Relaxed structures from a DFT study of the Σ13 (510)[001] symmetric tilt grain boundary in CsCl-type IrAl

They can include metastable forms and reference structures, such as a clean host or a free molecule. Learned potentials proposed many of the starting structures, and made any amorphous part.

One form of the boundary (42 Al and 42 Ir atoms), relaxed in r2SCAN:
84
Lattice="2.9936 0 0 0 15.2644 0 0 0 25.5334" pbc="T T T"
Al 1.497 4.652 0.038
Ir 0 12.313 0.05
Al 1.497 1.753 0.604
Ir 0 9.371 0.608
Ir 0 6.463 1.225
Al 1.497 14.11 1.182
Ir 0 3.481 1.738
Al 1.497 11.129 1.822
Ir 0 0.59 2.373
Al 1.497 8.222 2.435
Ir 0 12.98 2.921
Al 1.497 5.293 2.958
Ir 0 9.953 3.643
Al 1.497 2.255 3.751
Ir 0 7.135 4.246
Al 1.497 14.892 4.296
Ir 0 4.102 4.53
Al 1.497 11.764 4.516
Al 1.497 5.766 5.812
Al 1.497 8.889 5.81
Ir 0 13.445 5.801
Ir 0 1.406 6.046
Ir 0 4.176 7.124
Al 1.497 11.778 7.099
Al 1.497 14.894 7.32
Ir 0 7.178 7.375
Al 1.497 2.362 7.982
Ir 0 9.988 7.995
Al 1.497 5.372 8.684
Ir 0 13.011 8.685
Ir 0 0.634 9.21
Al 1.497 8.269 9.202
Al 1.497 11.164 9.809
Ir 0 3.551 9.906
Ir 0 6.52 10.423
Al 1.497 14.141 10.414
Al 1.497 1.81 11.005
Ir 0 9.422 11.037
Al 1.497 4.714 11.614
Ir 0 12.361 11.57
Ir 0 0.029 12.159
Al 1.497 7.663 12.209
Ir 0 2.952 12.816
Al 1.497 10.612 12.805
Ir 0 5.893 13.374
Al 1.497 13.512 13.371
Al 1.497 1.154 13.948
Ir 0 8.802 13.992
Ir 0 11.783 14.505
Al 1.497 4.135 14.589
Ir 0 14.674 15.14
Al 1.497 7.042 15.202
Ir 0 2.285 15.688
Al 1.497 9.972 15.724
Ir 0 5.312 16.409
Al 1.497 13.009 16.518
Ir 0 8.13 17.013
Al 1.497 0.373 17.063
Al 1.497 3.501 17.283
Ir 0 11.162 17.297
Ir 0 1.82 18.567
Al 1.497 6.376 18.576
Al 1.497 9.499 18.579
Ir 0 13.858 18.813
Al 1.497 3.486 19.866
Ir 0 11.088 19.891
Al 1.497 0.37 20.087
Ir 0 8.086 20.142
Al 1.497 12.902 20.749
Ir 0 5.276 20.762
Ir 0 2.254 21.451
Al 1.497 9.893 21.451
Al 1.497 6.995 21.968
Ir 0 14.63 21.977
Al 1.497 4.101 22.575
Ir 0 11.713 22.673
Al 1.497 1.124 23.181
Ir 0 8.744 23.19
Ir 0 5.842 23.804
Al 1.497 13.455 23.772
Ir 0 2.904 24.337
Al 1.497 10.55 24.381
Ir 0 15.235 24.925
Al 1.497 7.602 24.976

One form of the boundary (86 Al and 86 Ir atoms), relaxed in r2SCAN:
172
Lattice="5.9872 0 0 0 15.2644 0 0 0 26.2586" pbc="T T T"
Al 1.497 1.514 0.439
Al 4.489 1.511 0.441
Ir 2.998 9.158 0.45
Ir 5.982 9.157 0.453
Al 1.5 13.871 1.035
Al 4.486 13.868 1.037
Ir 0.004 6.227 1.055
Ir 2.988 6.228 1.068
Ir 2.997 3.273 1.601
Ir 5.984 3.275 1.599
Al 1.502 10.931 1.632
Al 4.484 10.938 1.63
Ir 2.993 0.368 2.219
Ir 5.986 0.36 2.22
Al 1.503 7.997 2.228
Al 4.483 7.995 2.23
Al 1.505 5.043 2.83
Al 4.484 5.073 2.784
Ir 0.002 12.726 2.817
Ir 2.989 12.731 2.821
Ir 2.993 9.747 3.318
Al 1.495 2.106 3.428
Ir 5.986 9.747 3.389
Al 4.489 2.112 3.486
Ir 0.002 6.841 3.991
Ir 2.994 6.851 4.008
Al 4.484 14.493 4.034
Al 1.501 14.538 4.072
Ir 3.024 3.925 4.49
Ir 5.96 3.942 4.484
Al 1.441 11.515 4.534
Al 4.544 11.521 4.534
Ir 3.039 0.934 5.317
Ir 5.937 0.966 5.292
Al 1.394 8.595 5.275
Al 4.594 8.594 5.274
Al 1.51 5.749 5.831
Al 4.483 5.741 5.818
Ir 0.004 13.332 5.779
Ir 2.988 13.298 5.786
Al 1.495 2.746 6.021
Ir 2.993 10.34 6.02
Ir 2.997 7.61 7.02
Ir 0.001 7.471 7.19
Ir 3.016 4.308 7.306
Ir 5.973 4.311 7.304
Al 1.445 11.867 7.259
Al 4.546 11.861 7.256
Al 4.477 14.853 7.32
Al 1.5 15.053 7.298
Al 4.509 2.212 7.35
Ir 0.002 10.2 8.41
Ir 2.995 10.218 8.534
Al 1.495 2.67 8.556
Al 1.512 5.67 8.795
Al 4.482 5.656 8.821
Ir 0.004 13.231 8.819
Ir 2.99 13.223 8.814
Ir 5.949 0.848 9.307
Ir 3.033 0.854 9.3
Al 1.514 8.361 9.274
Al 4.476 8.359 9.275
Ir 3.022 3.824 10.122
Ir 5.959 3.827 10.122
Al 1.481 11.41 10.073
Al 4.508 11.416 10.069
Al 1.503 14.421 10.539
Ir 0.002 6.728 10.628
Al 4.486 14.383 10.571
Ir 2.993 6.718 10.658
Al 4.492 2.006 11.121
Al 1.496 2 11.173
Ir 0 9.619 11.262
Ir 2.995 9.616 11.297
Al 1.496 4.927 11.796
Al 4.492 4.957 11.842
Ir 0.003 12.612 11.785
Ir 2.991 12.614 11.786
Ir 0.001 0.252 12.384
Ir 2.994 0.253 12.381
Al 1.498 7.881 12.402
Al 4.491 7.878 12.4
Ir 2.997 3.155 13.005
Ir 5.985 3.158 13.012
Al 1.499 10.81 12.972
Al 4.489 10.816 12.975
Ir 0.005 6.108 13.582
Ir 2.99 6.106 13.579
Al 1.498 13.753 13.57
Al 4.49 13.751 13.568
Al 1.501 1.397 14.166
Al 4.488 1.394 14.164
Ir 2.999 9.036 14.197
Ir 5.983 9.038 14.185
Ir 0.004 11.989 14.728
Ir 2.991 11.992 14.731
Al 1.503 4.326 14.76
Al 4.486 4.333 14.761
Ir 0.001 14.904 15.349
Ir 2.995 14.896 15.348
Al 1.504 7.269 15.359
Al 4.484 7.267 15.357
Ir 5.985 2.539 15.947
Al 1.504 10.191 15.913
Ir 2.998 2.534 15.951
Al 4.482 10.221 15.96
Ir 2.994 5.518 16.447
Ir 0.001 5.517 16.518
Al 1.498 13.152 16.615
Al 4.492 13.159 16.557
Ir 2.993 8.414 17.137
Ir 5.986 8.423 17.121
Al 4.486 0.726 17.202
Al 1.504 0.771 17.164
Ir 0.028 11.322 17.613
Ir 2.963 11.34 17.619
Al 1.443 3.744 17.663
Al 4.547 3.749 17.663
Al 1.393 6.67 18.403
Al 4.593 6.67 18.404
Ir 0.05 14.299 18.422
Ir 2.948 14.331 18.446
Ir 5.983 1.933 18.908
Ir 2.999 1.966 18.916
Al 1.504 9.524 18.948
Al 4.477 9.515 18.961
Ir 2.994 4.924 19.149
Al 4.493 12.519 19.15
Ir 2.991 7.654 20.15
Ir 5.986 7.793 20.319
Al 4.487 0.212 20.427
Al 1.51 0.411 20.449
Al 1.441 3.404 20.386
Al 4.542 3.397 20.388
Ir 0.014 10.954 20.433
Ir 2.971 10.956 20.435
Al 1.478 13.052 20.48
Ir 5.985 5.065 21.539
Ir 2.992 5.046 21.664
Al 4.492 12.595 21.686
Ir 2.997 2.041 21.943
Ir 5.983 2.033 21.948
Al 1.505 9.609 21.95
Al 4.476 9.595 21.924
Al 1.512 6.905 22.404
Al 4.473 6.904 22.404
Ir 0.038 14.416 22.437
Ir 2.954 14.411 22.429
Al 1.479 3.848 23.199
Al 4.507 3.855 23.202
Ir 0.028 11.437 23.251
Ir 2.965 11.44 23.252
Al 4.484 0.844 23.668
Al 1.502 0.882 23.7
Ir 2.994 8.546 23.788
Ir 5.985 8.536 23.757
Al 1.495 13.259 24.25
Al 4.491 13.264 24.302
Ir 0 5.646 24.391
Ir 2.992 5.648 24.426
Ir 2.996 2.651 24.916
Ir 5.984 2.652 24.914
Al 4.491 10.337 24.926
Al 1.495 10.307 24.972
Al 1.496 7.387 25.529
Al 4.49 7.384 25.532
Ir 2.993 15.011 25.51
Ir 5.986 15.013 25.513
Al 1.498 4.448 26.104
Al 4.488 4.455 26.101
Ir 0.002 12.106 26.141
Ir 2.99 12.109 26.134

One form of the boundary (44 Al and 44 Ir atoms), relaxed in r2SCAN:
88
Lattice="2.9936 0 0 0 15.2644 0 0 0 26.7722" pbc="T T T"
Al 0 3.67 0.119
Ir 1.497 11.089 0.302
Al 0 0.575 0.665
Ir 1.497 8.265 1.021
Ir 1.497 5.417 1.433
Al 0 12.821 1.435
Ir 1.497 2.436 1.749
Al 0 9.948 2.441
Ir 1.497 14.643 2.467
Al 0 7.284 2.98
Al 0 4.227 3.071
Ir 1.497 11.834 3.221
Al 0 1.165 3.293
Ir 1.497 2.804 4.554
Ir 1.497 5.841 4.554
Ir 1.497 8.961 4.554
Al 0 13.614 4.554
Al 0 1.165 5.814
Ir 1.497 11.834 5.886
Al 0 4.227 6.037
Al 0 7.284 6.128
Ir 1.497 14.643 6.641
Al 0 9.948 6.666
Ir 1.497 2.436 7.358
Ir 1.497 5.417 7.674
Al 0 12.821 7.672
Ir 1.497 8.265 8.086
Al 0 0.575 8.442
Ir 1.497 11.089 8.805
Al 0 3.67 8.989
Al 0 6.571 9.418
Ir 1.497 14.05 9.511
Al 0 9.334 9.937
Ir 1.497 1.822 10.152
Al 0 12.228 10.578
Ir 1.497 4.795 10.71
Al 0 0 11.247
Ir 1.497 7.632 11.247
Ir 1.497 10.47 11.784
Al 0 3.036 11.915
Ir 1.497 13.443 12.342
Al 0 5.931 12.556
Ir 1.497 1.214 12.983
Al 0 8.693 13.076
Al 0 11.594 13.505
Ir 1.497 4.175 13.689
Al 0 14.689 14.051
Ir 1.497 6.999 14.407
Al 0 2.443 14.821
Ir 1.497 9.848 14.819
Ir 1.497 12.829 15.135
Al 0 5.316 15.828
Ir 1.497 0.622 15.853
Al 0 7.98 16.366
Al 0 11.037 16.457
Ir 1.497 3.43 16.607
Al 0 14.099 16.679
Al 0 1.65 17.94
Ir 1.497 6.304 17.94
Ir 1.497 9.424 17.94
Ir 1.497 12.46 17.94
Al 0 14.099 19.2
Ir 1.497 3.43 19.272
Al 0 11.037 19.423
Al 0 7.98 19.514
Ir 1.497 0.622 20.027
Al 0 5.316 20.052
Ir 1.497 12.829 20.744
Al 0 2.443 21.058
Ir 1.497 9.848 21.06
Ir 1.497 6.999 21.473
Al 0 14.689 21.828
Ir 1.497 4.175 22.191
Al 0 11.594 22.375
Al 0 8.693 22.804
Ir 1.497 1.214 22.897
Al 0 5.931 23.323
Ir 1.497 13.443 23.538
Al 0 3.036 23.964
Ir 1.497 10.47 24.096
Al 0 0 24.633
Ir 1.497 7.632 24.633
Ir 1.497 4.795 25.17
Al 0 12.228 25.301
Ir 1.497 1.822 25.728
Al 0 9.334 25.942
Ir 1.497 14.05 26.369
Al 0 6.571 26.462

One form of the boundary (42 Al and 42 Ir atoms), relaxed in r2SCAN:
84
Lattice="2.9936 0 0 0 15.2644 0 0 0 25.6093" pbc="T T T"
Al 0 3.279 0.143
Ir 1.497 10.824 0.416
Al 0 0.31 0.814
Ir 1.497 7.975 0.954
Ir 1.497 5.089 1.352
Al 0 12.542 1.644
Ir 1.497 2.058 1.818
Al 0 9.713 2.297
Al 0 6.94 2.731
Ir 1.497 14.404 2.681
Al 0 3.891 2.977
Ir 1.497 11.461 3.538
Al 0 0.849 3.844
Ir 1.497 8.672 4.19
Ir 1.497 5.682 4.307
Ir 1.497 2.701 4.506
Al 0 13.294 4.454
Al 0 4.254 5.799
Al 0 7.272 5.799
Al 0 10.349 5.799
Ir 1.497 14.962 5.799
Ir 1.497 2.701 7.091
Al 0 13.294 7.143
Ir 1.497 5.682 7.29
Ir 1.497 8.672 7.407
Al 0 0.849 7.753
Ir 1.497 11.461 8.06
Al 0 3.891 8.62
Al 0 6.94 8.866
Ir 1.497 14.404 8.917
Al 0 9.713 9.3
Ir 1.497 2.058 9.779
Al 0 12.542 9.953
Ir 1.497 5.089 10.246
Ir 1.497 7.975 10.644
Al 0 0.31 10.783
Ir 1.497 10.824 11.182
Al 0 3.279 11.454
Ir 1.497 13.768 11.772
Al 0 6.221 11.972
Al 0 9.044 12.43
Ir 1.497 1.497 12.63
Al 0 11.985 12.948
Ir 1.497 4.44 13.22
Al 0 14.954 13.618
Ir 1.497 7.289 13.758
Ir 1.497 10.176 14.156
Al 0 2.722 14.448
Ir 1.497 13.207 14.623
Al 0 5.551 15.102
Ir 1.497 0.861 15.485
Al 0 8.325 15.536
Al 0 11.373 15.782
Ir 1.497 3.803 16.342
Al 0 14.416 16.649
Ir 1.497 6.593 16.995
Ir 1.497 9.582 17.112
Al 0 1.971 17.259
Ir 1.497 12.564 17.311
Ir 1.497 0.302 18.603
Al 0 4.916 18.603
Al 0 7.992 18.603
Al 0 11.01 18.603
Al 0 1.971 19.948
Ir 1.497 12.564 19.896
Ir 1.497 9.582 20.095
Ir 1.497 6.593 20.211
Al 0 14.416 20.558
Ir 1.497 3.803 20.864
Al 0 11.373 21.425
Ir 1.497 0.861 21.721
Al 0 8.325 21.671
Al 0 5.551 22.104
Ir 1.497 13.207 22.584
Al 0 2.722 22.758
Ir 1.497 10.176 23.05
Ir 1.497 7.289 23.448
Al 0 14.954 23.588
Ir 1.497 4.44 23.986
Al 0 11.985 24.259
Ir 1.497 1.497 24.576
Al 0 9.044 24.776
Al 0 6.221 25.235
Ir 1.497 13.768 25.435

The cleaved cell (42 Al and 42 Ir atoms), relaxed in r2SCAN:
84
Lattice="2.9936 0 0 0 15.2644 0 0 0 38.5334" pbc="T T F"
Al 1.499 5.784 6.074
Ir 0.002 4.076 7.137
Al 1.499 11.674 7.176
Ir 0.002 7.062 7.632
Al 1.499 2.233 8.057
Ir 0.002 9.956 8.194
Al 1.499 5.302 8.764
Ir 0.002 12.912 8.757
Al 1.499 8.23 9.305
Ir 0.002 0.621 9.353
Al 1.499 11.158 9.872
Ir 0.002 3.526 9.981
Al 1.499 14.113 10.406
Ir 0.002 6.461 10.565
Al 1.499 1.721 11.046
Ir 0.002 9.381 11.148
Al 1.499 4.669 11.694
Ir 0.002 12.326 11.673
Al 1.499 7.614 12.289
Ir 0.002 15.219 12.303
Ir 0.002 2.897 12.882
Al 1.499 10.572 12.859
Al 1.499 13.464 13.445
Ir 0.002 5.846 13.48
Al 1.499 1.116 14.022
Ir 0.002 8.754 14.08
Ir 0.002 11.726 14.582
Al 1.499 4.092 14.653
Al 1.499 7 15.287
Ir 0.002 14.634 15.26
Ir 0.002 2.249 15.776
Al 1.499 9.909 15.795
Ir 0.002 5.279 16.486
Al 1.499 12.91 16.482
Al 1.499 0.376 17.137
Ir 0.002 8.097 17.109
Al 1.499 3.482 17.361
Ir 0.002 11.1 17.359
Ir 0.002 13.865 18.418
Al 1.499 6.364 18.643
Ir 0.002 1.82 18.667
Al 1.499 9.507 18.663
Al 1.499 3.498 19.946
Ir 0.002 11.164 19.95
Al 1.499 0.367 20.167
Ir 0.002 8.132 20.223
Al 1.499 13.013 20.713
Ir 0.002 5.312 20.813
Al 1.499 9.968 21.517
Ir 0.002 2.283 21.55
Al 1.499 7.042 22.025
Ir 0.002 14.669 22.093
Al 1.499 4.134 22.634
Ir 0.002 11.777 22.735
Al 1.499 1.14 23.287
Ir 0.002 8.798 23.253
Ir 0.002 5.888 23.828
Al 1.499 13.508 23.865
Ir 0.002 2.951 24.422
Al 1.499 10.608 24.44
Al 1.499 7.655 25.03
Ir 0.002 0.012 25.064
Al 1.499 4.727 25.598
Ir 0.002 12.352 25.661
Al 1.499 1.792 26.212
Ir 0.002 9.425 26.227
Ir 0.002 6.483 26.759
Al 1.499 14.114 26.849
Ir 0.002 3.56 27.316
Al 1.499 11.196 27.448
Ir 0.002 0.64 27.956
Al 1.499 8.242 28.005
Al 1.499 5.328 28.594
Ir 0.002 12.96 28.58
Al 1.499 2.434 29.186
Ir 0.002 10.071 29.263
Ir 0.002 7.075 29.687
Al 1.499 14.8 29.782
Ir 0.002 4.15 30.146
Al 1.499 11.827 30.501
Al 1.499 8.673 30.765
Ir 0.002 1.321 30.876
Ir 0.002 13.619 31.436
Al 1.499 0.086 32.46

The cleaved cell (42 Al and 42 Ir atoms), relaxed in r2SCAN:
84
Lattice="2.9936 0 0 0 15.2644 0 0 0 38.5334" pbc="T T F"
Al 1.499 8.662 6.335
Al 1.499 11.905 6.938
Ir 0.002 4.147 7.006
Ir 0.002 7.069 7.413
Al 1.499 2.315 7.839
Ir 0.002 10.052 7.845
Ir 0.002 12.985 8.542
Al 1.499 5.318 8.557
Ir 0.002 0.68 9.09
Al 1.499 8.238 9.106
Al 1.499 11.255 9.678
Ir 0.002 3.562 9.769
Al 1.499 14.195 10.193
Ir 0.002 6.498 10.346
Al 1.499 1.754 10.811
Ir 0.002 9.456 10.858
Al 1.499 4.707 11.483
Ir 0.002 12.39 11.458
Ir 0.002 0.007 12.054
Al 1.499 7.676 12.065
Ir 0.002 2.939 12.647
Al 1.499 10.639 12.653
Al 1.499 13.525 13.241
Ir 0.002 5.895 13.253
Al 1.499 1.147 13.796
Ir 0.002 8.817 13.835
Al 1.499 4.128 14.43
Ir 0.002 11.79 14.378
Ir 0.002 14.676 15.027
Al 1.499 7.05 15.055
Ir 0.002 2.289 15.535
Al 1.499 9.982 15.577
Ir 0.002 5.318 16.261
Al 1.499 13.019 16.391
Al 1.499 0.385 16.922
Ir 0.002 8.142 16.861
Al 1.499 3.505 17.129
Ir 0.002 11.168 17.159
Ir 0.002 1.828 18.423
Al 1.499 6.371 18.419
Al 1.499 9.507 18.431
Ir 0.002 13.852 18.698
Al 1.499 3.49 19.714
Ir 0.002 11.096 19.746
Al 1.499 0.372 19.949
Ir 0.002 8.096 19.982
Ir 0.002 5.285 20.59
Al 1.499 12.906 20.625
Ir 0.002 2.259 21.308
Al 1.499 9.901 21.303
Al 1.499 7.001 21.8
Ir 0.002 14.639 21.852
Al 1.499 4.112 22.412
Ir 0.002 11.717 22.527
Ir 0.002 8.742 23.019
Al 1.499 1.127 23.05
Ir 0.002 5.85 23.613
Al 1.499 13.453 23.649
Ir 0.002 2.922 24.187
Al 1.499 10.545 24.238
Al 1.499 7.602 24.825
Ir 0.002 15.238 24.8
Al 1.499 4.704 25.398
Ir 0.002 12.3 25.434
Al 1.499 1.768 25.975
Ir 0.002 9.358 25.955
Ir 0.002 6.458 26.563
Al 1.499 14.064 26.604
Ir 0.002 3.525 27.115
Al 1.499 11.117 27.243
Ir 0.002 0.602 27.698
Al 1.499 8.254 27.854
Ir 0.002 12.928 28.317
Al 1.499 5.301 28.387
Ir 0.002 10.019 28.926
Al 1.499 2.373 28.959
Ir 0.002 7.046 29.498
Al 1.499 14.704 29.514
Ir 0.002 4.097 30.065
Al 1.499 11.629 30.234
Ir 0.002 1.204 30.629
Al 1.499 5.824 31.081
Ir 0.002 13.483 31.151
Al 1.499 15.198 32.198

The cleaved cell (42 Al and 42 Ir atoms), relaxed in r2SCAN under constraints:
84
Lattice="2.9936 0 0 0 15.2644 0 0 0 38.5334" pbc="T T F"
Al 1.497 5.84 6.079
Ir 0 4.128 7.137
Al 1.497 11.714 7.185
Ir 0 7.116 7.639
Al 1.497 2.283 8.059
Ir 0 9.998 8.204
Al 1.497 5.351 8.767
Ir 0 12.956 8.761
Ir 0 0.669 9.343
Al 1.497 8.277 9.32
Al 1.497 11.205 9.884
Ir 0 3.572 9.983
Al 1.497 14.16 10.411
Ir 0 6.506 10.564
Al 1.497 1.768 11.05
Ir 0 9.431 11.157
Al 1.497 4.708 11.696
Ir 0 12.37 11.68
Ir 0 0.01 12.279
Al 1.497 7.663 12.293
Ir 0 2.952 12.901
Al 1.497 10.612 12.89
Ir 0 5.893 13.459
Al 1.497 13.512 13.455
Al 1.497 1.154 14.033
Ir 0 8.802 14.077
Ir 0 11.783 14.59
Al 1.497 4.135 14.673
Ir 0 14.674 15.224
Al 1.497 7.042 15.286
Ir 0 2.285 15.773
Al 1.497 9.972 15.809
Ir 0 5.312 16.494
Al 1.497 13.009 16.603
Al 1.497 0.373 17.148
Ir 0 8.13 17.097
Al 1.497 3.501 17.367
Ir 0 11.162 17.381
Ir 0 1.82 18.652
Al 1.497 6.376 18.661
Al 1.497 9.499 18.664
Ir 0 13.858 18.897
Al 1.497 3.486 19.95
Ir 0 11.088 19.976
Al 1.497 0.37 20.171
Ir 0 8.086 20.226
Ir 0 5.276 20.846
Al 1.497 12.902 20.833
Ir 0 2.254 21.536
Al 1.497 9.893 21.535
Al 1.497 6.995 22.053
Ir 0 14.63 22.061
Al 1.497 4.101 22.66
Ir 0 11.713 22.758
Al 1.497 1.124 23.265
Ir 0 8.744 23.274
Ir 0 5.842 23.888
Al 1.497 13.455 23.856
Ir 0 2.904 24.422
Al 1.497 10.55 24.466
Ir 0 15.235 25.01
Al 1.497 7.602 25.06
Al 1.497 4.678 25.629
Ir 0 12.307 25.661
Al 1.497 1.742 26.202
Ir 0 9.376 26.249
Ir 0 6.434 26.796
Al 1.497 14.068 26.831
Ir 0 3.504 27.324
Al 1.497 11.15 27.459
Ir 0 0.585 27.931
Al 1.497 8.193 28.033
Al 1.497 5.277 28.622
Ir 0 12.916 28.573
Al 1.497 2.379 29.182
Ir 0 10.025 29.277
Ir 0 7.027 29.715
Al 1.497 14.748 29.772
Ir 0 4.087 30.158
Al 1.497 11.783 30.503
Al 1.497 8.63 30.787
Ir 0 1.263 30.864
Ir 0 13.572 31.431
Al 1.497 0.037 32.454

The cleaved cell (42 Al and 42 Ir atoms), relaxed in r2SCAN under constraints:
84
Lattice="2.9936 0 0 0 15.2644 0 0 0 38.5334" pbc="T T F"
Al 1.497 11.758 6.645
Ir 0 4.028 6.666
Al 1.497 2.277 7.58
Ir 0 10.056 7.711
Al 1.497 5.283 8.168
Ir 0 13.027 8.209
Al 1.497 8.278 8.676
Ir 0 0.662 8.789
Al 1.497 11.247 9.343
Ir 0 3.56 9.445
Ir 0 6.515 9.88
Al 1.497 14.164 9.876
Al 1.497 1.763 10.499
Ir 0 9.419 10.585
Al 1.497 4.737 11.119
Ir 0 12.373 11.12
Ir 0 0.011 11.715
Al 1.497 7.663 11.719
Ir 0 2.952 12.326
Al 1.497 10.612 12.315
Ir 0 5.893 12.885
Al 1.497 13.512 12.881
Al 1.497 1.154 13.458
Ir 0 8.802 13.502
Ir 0 11.783 14.015
Al 1.497 4.135 14.099
Ir 0 14.674 14.65
Al 1.497 7.042 14.712
Ir 0 2.285 15.198
Al 1.497 9.972 15.235
Ir 0 5.312 15.919
Al 1.497 13.009 16.028
Ir 0 8.13 16.523
Al 1.497 0.373 16.573
Al 1.497 3.501 16.793
Ir 0 11.162 16.807
Ir 0 1.82 18.077
Al 1.497 6.376 18.087
Al 1.497 9.499 18.089
Ir 0 13.858 18.323
Al 1.497 3.486 19.376
Ir 0 11.088 19.401
Al 1.497 0.37 19.597
Ir 0 8.086 19.652
Ir 0 5.276 20.272
Al 1.497 12.902 20.259
Ir 0 2.254 20.962
Al 1.497 9.893 20.961
Al 1.497 6.995 21.478
Ir 0 14.63 21.487
Al 1.497 4.101 22.085
Ir 0 11.713 22.183
Al 1.497 1.124 22.691
Ir 0 8.744 22.7
Ir 0 5.842 23.314
Al 1.497 13.455 23.282
Ir 0 2.904 23.847
Al 1.497 10.55 23.891
Ir 0 15.235 24.436
Al 1.497 7.602 24.486
Al 1.497 4.68 25.058
Ir 0 12.308 25.087
Al 1.497 1.739 25.624
Ir 0 9.381 25.653
Ir 0 6.445 26.245
Al 1.497 14.068 26.257
Ir 0 3.494 26.758
Al 1.497 11.142 26.888
Ir 0 0.586 27.359
Al 1.497 8.235 27.449
Al 1.497 5.24 28.036
Ir 0 12.907 27.995
Al 1.497 2.382 28.618
Ir 0 9.997 28.697
Ir 0 7.036 29.108
Al 1.497 14.743 29.193
Ir 0 4.13 29.712
Al 1.497 11.766 29.916
Ir 0 1.257 30.293
Al 1.497 8.748 30.407
Ir 0 13.566 30.844
Al 1.497 5.724 30.961
Al 1.497 0.026 31.881
Ir 0 7.47 31.889
